Relaxed surfaces of Au3Y3Pd2 (P4/mmm)

Miller indices refer to the conventional cell with roughly a = 3.6 Å, c = 12.3 Å. A slab's termination, or an adsorbate's site, needn't be the most stable one. Unless it was free, the lattice is the bulk crystal's, which may come from another functional.

A (110) slab (12 Au, 8 Pd and 12 Y atoms), relaxed in r2SCAN with the first 16 atoms held:
32
Lattice="5.1453 0 0 0 12.5351 0 0 0 23.0179" pbc="T T F"
Au 0 0 10.223
Y 2.573 1.787 10.223
Au 0 3.282 10.223
Pd 2.573 4.761 10.223
Y 0 6.268 10.223
Pd 2.573 7.774 10.223
Au 0 9.253 10.223
Y 2.573 10.748 10.223
Au 2.573 0 12.795
Y 0 1.787 12.795
Au 2.573 3.282 12.795
Pd 0 4.761 12.795
Y 2.573 6.268 12.795
Pd 0 7.774 12.795
Au 2.573 9.253 12.795
Y 0 10.748 12.795
Y 0 1.825 7.641
Y 2.573 6.268 7.648
Y 0 10.71 7.641
Au 2.573 3.266 7.697
Au 2.573 9.269 7.697
Pd 0 4.785 7.827
Pd 0 7.75 7.827
Au 2.573 0 7.869
Au 0 0 15.149
Pd 2.573 4.785 15.191
Pd 2.573 7.75 15.191
Au 0 3.266 15.32
Au 0 9.269 15.32
Y 2.573 1.825 15.377
Y 0 6.268 15.37
Y 2.573 10.71 15.377

A (111) slab (30 Au, 20 Pd and 30 Y atoms), relaxed in r2SCAN:
80
Lattice="10.2906 0 0 2.5726 12.7964 0 0 0 27.9006" pbc="T T F"
Au 10.292 0.217 7.967
Y 2.579 1.75 8.116
Y 7.714 1.752 8.117
Au 5.146 3.08 8.391
Au 10.294 3.172 8.368
Pd 2.583 4.552 8.875
Pd 7.717 4.561 8.873
Y 5.149 6.1 8.9
Y 10.296 6.108 8.914
Pd 2.584 7.5 9.395
Pd 7.718 7.513 9.399
Au 5.156 9.035 9.471
Au 10.285 9.034 9.489
Y 2.573 10.5 9.554
Y 7.722 10.524 9.637
Au 5.212 12.339 10.266
Au 10.228 12.338 10.261
Y 5.148 1.234 10.614
Y 10.293 1.233 10.611
Au 2.57 2.635 10.912
Au 7.726 2.64 10.906
Pd 5.149 4.183 11.076
Pd 10.29 4.191 11.112
Y 2.576 5.597 11.507
Y 7.716 5.606 11.506
Pd 5.142 7.051 11.649
Pd 10.294 7.057 11.676
Au 2.565 8.597 11.96
Au 7.724 8.606 11.965
Y 5.143 9.99 12.214
Y 10.294 10.001 12.232
Au 2.577 11.648 12.384
Au 7.714 11.659 12.459
Y 2.571 0.627 13.119
Y 7.722 0.636 13.112
Au 5.146 2.158 13.408
Au 10.291 2.156 13.432
Pd 2.573 3.582 13.674
Pd 7.719 3.585 13.668
Y 5.146 5.105 13.948
Y 10.29 5.105 13.953
Pd 2.573 6.628 14.227
Pd 7.717 6.625 14.233
Au 5.145 8.055 14.469
Au 10.29 8.052 14.493
Y 2.574 9.583 14.782
Y 7.714 9.574 14.789
Au 10.294 11.347 15.441
Au 5.141 11.358 15.517
Y 5.142 0.209 15.669
Y 10.293 0.221 15.686
Au 2.58 1.613 15.941
Au 7.712 1.605 15.935
Pd 5.142 3.153 16.224
Pd 10.293 3.16 16.252
Y 2.569 4.613 16.393
Y 7.72 4.604 16.394
Pd 5.146 6.02 16.788
Pd 10.287 6.028 16.825
Au 2.576 7.576 16.989
Au 7.71 7.57 16.994
Y 5.142 8.977 17.29
Y 10.288 8.977 17.286
Au 2.506 10.668 17.635
Au 7.781 10.669 17.639
Y 5.145 12.507 18.347
Y 10.287 12.482 18.263
Au 5.151 1.176 18.412
Au 10.28 1.176 18.429
Pd 2.561 2.71 18.505
Pd 7.718 2.697 18.502
Y 5.139 4.102 18.987
Y 10.287 4.11 19
Pd 7.719 5.649 19.027
Pd 2.562 5.658 19.026
Au 5.142 7.038 19.533
Au 10.289 7.13 19.509
Y 2.566 8.46 19.784
Y 7.722 8.459 19.784
Au 5.143 9.994 19.933

A (001) slab (3 Au, 2 Pd and 3 Y atoms), relaxed in r2SCAN with the first 4 atoms held:
8
Lattice="3.6383 0 0 0 3.6383 0 0 0 26.0481" pbc="T T F"
Au 0 0 10.932
Pd 1.819 1.819 12.411
Y 0 0 13.918
Pd 1.819 1.819 15.424
Au 0 0 7.82
Y 1.819 1.819 9.387
Au 0 0 16.948
Y 1.819 1.819 18.26

A (112) slab (15 Au, 10 Pd and 15 Y atoms), relaxed in r2SCAN with the first 14 atoms held:
40
Lattice="5.1453 0 0 0 13.55 0 0 0 27.0932" pbc="T T F"
Y 0 3.844 11.731
Au 2.573 10.619 11.731
Pd 2.573 5.238 12.303
Y 0 12.273 12.41
Au 0 6.606 12.865
Au 2.573 0.105 12.978
Y 2.573 7.989 13.433
Pd 0 1.474 13.539
Y 2.573 2.867 14.111
Au 0 9.642 14.111
Pd 0 4.261 14.683
Y 2.573 11.296 14.79
Au 2.573 5.629 15.245
Au 0 12.679 15.357
Y 0 0.678 7.774
Au 2.573 1.94 8.25
Au 0 8.397 8.33
Y 2.573 9.971 8.69
Pd 0 3.307 8.965
Y 2.573 4.829 9.302
Au 0 11.654 9.405
Pd 0 6.132 9.959
Y 2.573 13.257 10.074
Au 2.573 7.599 10.404
Au 0 1.06 10.635
Pd 2.573 2.533 11.106
Y 0 8.971 11.07
Y 0 7.001 15.778
Pd 2.573 0.55 15.932
Y 0 1.944 16.405
Au 2.573 8.672 16.385
Pd 2.573 3.341 17.041
Y 0 10.323 17.325
Au 0 4.672 17.743
Au 2.573 11.766 17.668
Pd 0 13.183 18.096
Y 2.573 6.029 18.188
Au 0 7.587 18.517
Y 2.573 1.016 18.772
Pd 0 2.289 19.116
